Relaxed structures: P-3m1 SiTe2(01-11) on Fm-3m PbS(100)

5 cells of SiTe2(01-11) on 8 of PbS(100), with [10-1-1] along [01-3]; the film is strained by −0.2% and −0.7% in the plane and +0.6% along its normal. The learned potential PET-MAD placed the film on the substrate, for up to three pairs of terminations. DFT then relaxed up to 6 Å on each side of the interface, with the rest of the substrate held and the rest of the film rigid, and the same atoms of each slab alone.

The interface (64 Pb, 64 S, 20 Si and 40 Te atoms), relaxed in r2SCAN+rVV10:
188
Lattice="4.2033 8.4066 0 -12.6099 8.4066 0 0 0 48" pbc="T T F"
Pb -2.097 2.104 6.926
Pb -6.301 6.307 6.926
Pb -2.097 6.307 6.926
Pb 2.106 6.307 6.926
Pb -10.504 10.511 6.926
Pb -6.301 10.511 6.926
Pb -2.097 10.511 6.926
Pb -6.301 14.714 6.926
S -4.197 4.211 6.972
S 0.006 4.211 6.972
S -12.604 8.414 6.972
S -8.4 8.414 6.972
S -4.197 8.414 6.972
S 0.006 8.414 6.972
S -8.401 12.618 6.972
S -4.197 12.618 6.972
S -2.096 2.099 9.703
Pb -4.201 4.201 9.747
Pb 0.003 4.201 9.747
S -6.3 6.302 9.703
S -2.097 6.302 9.703
S 2.107 6.302 9.703
Pb -12.607 8.404 9.747
Pb -8.404 8.404 9.747
Pb -4.201 8.404 9.747
Pb 0.003 8.404 9.747
S -10.503 10.505 9.703
S -6.3 10.505 9.703
S -2.097 10.505 9.703
Pb -8.404 12.607 9.747
Pb -4.201 12.607 9.747
S -6.3 14.709 9.703
S 0 0 12.856
Pb -2.102 2.102 12.856
S -4.203 4.203 12.856
S 0 4.203 12.856
Pb -6.305 6.305 12.856
Pb -2.102 6.305 12.856
Pb 2.102 6.305 12.856
S -8.407 8.407 12.856
S -4.203 8.407 12.856
S 0 8.407 12.856
Pb -10.508 10.508 12.856
Pb -6.305 10.508 12.856
Pb -2.102 10.508 12.856
S -8.407 12.61 12.856
S -4.203 12.61 12.856
Pb -6.305 14.712 12.856
Pb 0 0 15.828
S -2.102 2.102 15.828
Pb -4.203 4.203 15.828
Pb 0 4.203 15.828
S -6.305 6.305 15.828
S -2.102 6.305 15.828
S 2.102 6.305 15.828
Pb -8.407 8.407 15.828
Pb -4.203 8.407 15.828
Pb 0 8.407 15.828
S -10.508 10.508 15.828
S -6.305 10.508 15.828
S -2.102 10.508 15.828
Pb -8.407 12.61 15.828
Pb -4.203 12.61 15.828
S -6.305 14.712 15.828
S 0 0 18.801
Pb -2.102 2.102 18.801
S -4.203 4.203 18.801
S 0 4.203 18.801
Pb -6.305 6.305 18.801
Pb -2.102 6.305 18.801
Pb 2.102 6.305 18.801
S -8.407 8.407 18.801
S -4.203 8.407 18.801
S 0 8.407 18.801
Pb -10.508 10.508 18.801
Pb -6.305 10.508 18.801
Pb -2.102 10.508 18.801
S -8.407 12.61 18.801
S -4.203 12.61 18.801
Pb -6.305 14.712 18.801
Pb 0 0 21.773
S -2.102 2.102 21.773
Pb -4.203 4.203 21.773
Pb 0 4.203 21.773
S -6.305 6.305 21.773
S -2.102 6.305 21.773
S 2.102 6.305 21.773
Pb -8.407 8.407 21.773
Pb -4.203 8.407 21.773
Pb 0 8.407 21.773
S -10.508 10.508 21.773
S -6.305 10.508 21.773
S -2.102 10.508 21.773
Pb -8.407 12.61 21.773
Pb -4.203 12.61 21.773
S -6.305 14.712 21.773
S -4.208 8.408 24.728
Pb -2.116 2.112 24.84
Pb -2.117 6.303 24.843
S -8.422 8.398 24.826
Pb -6.306 10.513 24.814
Pb -6.313 14.708 24.832
S -4.214 4.208 24.861
S -0.007 4.198 24.92
Pb -6.298 6.299 24.854
Pb 2.112 6.302 24.86
S -0.015 8.403 24.911
S 4.194 8.409 24.875
Pb -10.5 10.518 24.888
Pb -2.108 10.524 24.874
S -8.41 12.61 24.944
S -4.217 12.604 24.854
S -2.179 2.119 27.578
S -2.109 6.303 27.612
S 2.102 6.276 27.618
Pb -4.192 8.412 27.631
S -6.297 10.445 27.561
S -6.318 14.708 27.6
Pb 0.016 4.209 27.734
S -6.333 6.301 27.663
Pb -12.559 8.382 27.721
Pb -8.371 8.427 27.665
Pb -0.015 8.44 27.719
S -10.513 10.5 27.675
S -2.128 10.5 27.707
Pb -4.203 12.634 27.722
Pb -4.161 4.242 27.775
Pb -8.404 12.686 27.812
Te -0.747 1.639 30.721
Te -5.986 11.871 30.697
Te -4.48 8.418 30.89
Te -8.616 14.908 31.03
Te 0.127 6.399 31.06
Te -9.097 7.848 31.14
Te -3.302 4.735 31.202
Si -0.9 4.082 31.545
Si -2.274 7.279 31.594
Si -3.654 10.893 31.606
Si -11.095 9.396 31.686
Te -1.137 9.844 31.668
Si -6.338 14.193 31.66
Te -6.883 4.968 31.761
Te -9.957 11.652 31.79
Te -0.687 3.859 34.105
Te -11.651 8.933 34.127
Te -4.119 10.609 34.117
Te -2.457 7.202 34.155
Te -5.874 13.968 34.189
Si -1.544 9.78 34.389
Si -10.687 11.517 34.391
Si -3.199 13.146 34.361
Si 0.107 6.401 34.539
Si -9.147 8.072 34.549
Te -6.583 7.241 34.633
Te 1 8.891 34.602
Te -4.851 3.863 34.723
Te 2.718 5.606 34.697
Te -8.185 10.57 34.695
Te -0.248 6.187 37.102
Te -9.495 7.869 37.102
Te -1.929 9.55 37.102
Te -11.176 11.231 37.102
Te -3.61 12.913 37.102
Si -5.319 3.707 37.359
Si 2.247 5.388 37.359
Si -7.001 7.069 37.359
Si 0.565 8.75 37.359
Si -8.682 10.432 37.359
Te -2.506 2.794 37.482
Te -4.188 6.156 37.482
Te 3.378 7.838 37.482
Te -5.869 9.519 37.482
Te -7.55 12.882 37.482
Si -2.279 2.224 39.944
Si -3.961 5.587 39.944
Si 3.605 7.269 39.944
Si -5.642 8.95 39.944
Si -7.323 12.312 39.944
Te -5.834 3.921 40.095
Te 1.731 5.603 40.095
Te -7.516 7.284 40.095
Te 0.05 8.965 40.095
Te -9.197 10.647 40.095
Te -0.299 1.109 41.041
Te -1.981 4.472 41.041
Te -3.662 7.835 41.041
Te -5.343 11.197 41.041
Te -7.024 14.56 41.041

The strained slab of P-3m1 SiTe2(01-11) alone (20 Si and 40 Te atoms), relaxed in r2SCAN+rVV10:
60
Lattice="4.2033 8.4066 0 -12.6099 8.4066 0 0 0 24" pbc="T T F"
Te -5.742 12.348 6.652
Te -1.089 2.132 6.827
Te -7.716 15.61 6.838
Te -2.938 5.351 6.865
Te -4.647 8.662 6.869
Te -0.448 8.85 7.281
Te -1.73 11.585 7.277
Te 0.874 6.189 7.836
Si -2.591 7.625 7.836
Si -4.034 10.901 7.825
Si -0.892 4.387 7.938
Te -8.189 7.77 8.04
Si -11.725 9.456 7.968
Te -10.005 11.265 8.034
Si -5.762 14.472 7.984
Te -4.331 10.608 10.332
Te -0.864 3.913 10.437
Te -2.585 7.286 10.353
Te -11.785 8.916 10.442
Te -5.986 13.926 10.45
Si 0.088 6.453 10.72
Si -9.128 8.066 10.697
Si -10.802 11.463 10.687
Si -1.671 9.823 10.848
Te -4.977 3.905 10.921
Te 0.897 8.989 10.933
Si -3.352 13.128 10.85
Te 2.622 5.58 10.996
Te -6.613 7.204 11.012
Te -8.293 10.586 11.017
Te 1.345 2.866 13.403
Te -0.337 6.229 13.403
Te -9.584 7.91 13.403
Te -2.018 9.591 13.403
Te -3.699 12.954 13.403
Si -5.408 3.748 13.659
Si 2.158 5.429 13.659
Si -7.09 7.11 13.659
Si 0.476 8.792 13.659
Si -8.771 10.473 13.659
Te -2.595 2.835 13.782
Te -4.277 6.198 13.782
Te 3.289 7.879 13.782
Te -5.958 9.56 13.782
Te -7.639 12.923 13.782
Si -2.368 2.266 16.244
Si -4.05 5.628 16.244
Si 3.516 7.31 16.244
Si -5.731 8.991 16.244
Si -7.412 12.354 16.244
Te -5.923 3.963 16.395
Te 1.642 5.644 16.395
Te -7.605 7.325 16.395
Te -0.039 9.007 16.395
Te -9.286 10.688 16.395
Te -0.388 1.151 17.342
Te -2.07 4.513 17.342
Te -3.751 7.876 17.342
Te -5.432 11.239 17.342
Te -7.113 14.601 17.342
